Relaxed structures: F-43m InSb(110) on P-43m Cu3NbS4(110)

3 cells of InSb(110) on 2 of Cu3NbS4(110), with [1-1-2] along [1-10]; the film is strained by −3.6% and −3.6% in the plane and +3.1% along its normal. The learned potential PET-MAD placed the film on the substrate, for up to three pairs of terminations. DFT then relaxed up to 6 Å on each side of the interface, with the rest of the substrate held and the rest of the film rigid, and the same atoms of each slab alone.

The interface (30 Cu, 30 In, 10 Nb, 40 S and 30 Sb atoms), relaxed in r2SCAN+rVV10:
140
Lattice="0 7.7043 0 -10.8955 0 0 0 0 56" pbc="T T F"
S -6.721 4.192 6.673
S -1.273 4.192 6.673
Cu -7.93 5.982 7.113
Cu -2.482 5.982 7.113
Nb -8.159 3.847 8.496
Nb -2.711 3.847 8.496
S -9.537 2.036 8.563
S -4.089 2.036 8.563
Cu -10.883 3.936 8.598
Cu -5.435 3.936 8.598
S -9.496 5.806 8.67
S -4.048 5.806 8.67
S -6.861 3.815 10.416
S -1.413 3.815 10.416
S -6.837 0.001 10.533
S -1.389 0.001 10.533
Cu -8.23 1.929 10.466
Cu -2.782 1.929 10.466
Cu -8.129 5.737 10.522
Cu -2.681 5.737 10.522
Nb -8.172 0 12.415
Cu -5.448 0 12.415
Nb -2.724 0 12.415
Cu 0 0 12.415
S -9.506 1.887 12.415
S -4.059 1.887 12.415
S -9.506 5.817 12.415
S -4.059 5.817 12.415
S -6.837 0 14.303
S -1.389 0 14.303
Cu -8.172 1.926 14.342
Cu -2.724 1.926 14.342
Cu -8.172 5.778 14.342
Cu -2.724 5.778 14.342
S -6.837 3.852 14.38
S -1.389 3.852 14.38
S -9.506 1.965 16.268
S -4.059 1.965 16.268
Nb -8.172 3.852 16.268
Cu -5.448 3.852 16.268
Nb -2.724 3.852 16.268
Cu 0 3.852 16.268
S -9.506 5.74 16.268
S -4.059 5.74 16.268
S -6.837 0 18.232
S -1.389 0 18.232
Cu -8.172 1.926 18.194
Cu -2.724 1.926 18.194
S -6.837 3.852 18.155
S -1.389 3.852 18.155
Cu -8.172 5.778 18.194
Cu -2.724 5.778 18.194
Nb -8.172 0 20.12
Cu -5.448 0 20.12
Nb -2.724 0 20.12
Cu 0 0 20.12
S -9.506 1.887 20.12
S -4.059 1.887 20.12
S -9.506 5.817 20.12
S -4.059 5.817 20.12
S -6.812 0.003 21.992
S -1.406 0.001 22.014
Cu -8.236 1.907 22.019
S -1.461 3.945 22.041
Cu -7.977 5.696 21.994
Cu -2.701 1.967 22.093
S -6.766 3.708 22.089
Cu -2.833 5.777 22.051
Cu -10.796 4.21 23.732
S -9.715 2.119 23.788
Cu -5.367 3.633 23.945
S -4.237 5.687 23.877
Nb -8.136 3.742 23.967
S -9.157 5.838 23.965
S -3.794 1.999 24.108
Nb -2.625 3.989 24.059
S -1.063 4.988 25.561
Cu -7.86 5.643 25.803
S -6.844 3.623 25.902
Cu -3.148 5.95 25.868
Sb -0.015 1.532 27.266
Sb -7.126 7.205 27.548
Sb -3.726 4.091 27.574
In -8.215 2.059 27.726
In -0.961 4.021 28.033
In -4.449 6.809 28.078
In -0.618 0.795 29.919
Sb -7.323 3.337 30.049
Sb -10.842 5.777 30
In -8.056 6.028 29.955
Sb -3.437 0.749 30.076
In -4.58 3.328 30.138
Sb -10.82 1.975 32.411
In -8.05 2.042 32.41
Sb -3.556 4.543 32.411
In -0.786 4.61 32.41
Sb -7.188 7.111 32.411
In -4.418 7.178 32.41
Sb -3.556 0.691 34.791
In -0.786 0.758 34.79
Sb -7.188 3.259 34.791
In -4.418 3.326 34.79
Sb -10.82 5.827 34.791
In -8.05 5.894 34.79
Sb -10.82 1.975 37.171
In -8.05 2.042 37.17
Sb -3.556 4.543 37.171
In -0.786 4.61 37.17
Sb -7.188 7.111 37.171
In -4.418 7.178 37.17
Sb -3.556 0.691 39.551
In -0.786 0.758 39.55
Sb -7.188 3.259 39.551
In -4.418 3.326 39.55
Sb -10.82 5.827 39.551
In -8.05 5.894 39.55
Sb -10.82 1.975 41.931
In -8.05 2.042 41.93
Sb -3.556 4.543 41.931
In -0.786 4.61 41.93
Sb -7.188 7.111 41.931
In -4.418 7.178 41.93
Sb -3.556 0.691 44.311
In -0.786 0.758 44.31
Sb -7.188 3.259 44.311
In -4.418 3.326 44.31
Sb -10.82 5.827 44.311
In -8.05 5.894 44.31
Sb -10.795 2.018 46.637
Sb -3.531 4.586 46.637
Sb -7.163 7.154 46.637
In -8.011 2.103 46.766
In -0.747 4.671 46.766
In -4.379 7.239 46.766
In -1.06 0.356 48.523
In -4.692 2.925 48.523
In -8.324 5.493 48.523
Sb -3.693 0.486 49.367
Sb -7.325 3.054 49.367
Sb -0.062 5.622 49.367

The strained slab of F-43m InSb(110) alone (30 In and 30 Sb atoms), relaxed in r2SCAN+rVV10:
60
Lattice="0 7.7043 0 -10.8955 0 0 0 0 35.84" pbc="T T F"
Sb -0.074 1.755 6.903
Sb -3.706 4.323 6.903
Sb -7.338 6.891 6.903
In -8.333 1.633 7.754
In -1.069 4.201 7.754
In -4.701 6.769 7.754
In -0.742 0.815 9.501
In -4.374 3.383 9.501
In -8.006 5.951 9.501
Sb -3.528 0.725 9.648
Sb -7.16 3.293 9.648
Sb -10.792 5.861 9.648
Sb -10.83 1.959 11.97
In -8.06 2.026 11.97
Sb -3.566 4.527 11.97
In -0.796 4.595 11.97
Sb -7.198 7.095 11.97
In -4.428 7.163 11.97
In -0.796 0.742 14.35
In -4.428 3.31 14.35
In -8.06 5.878 14.35
Sb -3.566 0.675 14.35
Sb -7.198 3.243 14.35
Sb -10.83 5.811 14.35
Sb -10.83 1.959 16.73
In -8.06 2.026 16.73
Sb -3.566 4.527 16.73
In -0.796 4.595 16.73
Sb -7.198 7.095 16.73
In -4.428 7.163 16.73
Sb -3.566 0.675 19.11
In -0.796 0.742 19.11
Sb -7.198 3.243 19.11
In -4.428 3.31 19.11
Sb -10.83 5.811 19.11
In -8.06 5.878 19.11
Sb -10.83 1.959 21.49
In -8.06 2.026 21.489
Sb -3.566 4.527 21.49
In -0.796 4.595 21.489
Sb -7.198 7.095 21.49
In -4.428 7.163 21.489
Sb -3.566 0.675 23.87
In -0.796 0.742 23.869
Sb -7.198 3.243 23.87
In -4.428 3.31 23.869
Sb -10.83 5.811 23.87
In -8.06 5.878 23.869
Sb -10.805 2.002 26.196
Sb -3.541 4.57 26.196
Sb -7.173 7.138 26.196
In -8.021 2.087 26.325
In -0.757 4.655 26.325
In -4.389 7.223 26.325
In -1.07 0.341 28.082
In -4.702 2.909 28.082
In -8.334 5.477 28.082
Sb -3.704 0.47 28.926
Sb -7.335 3.038 28.926
Sb -0.072 5.606 28.926
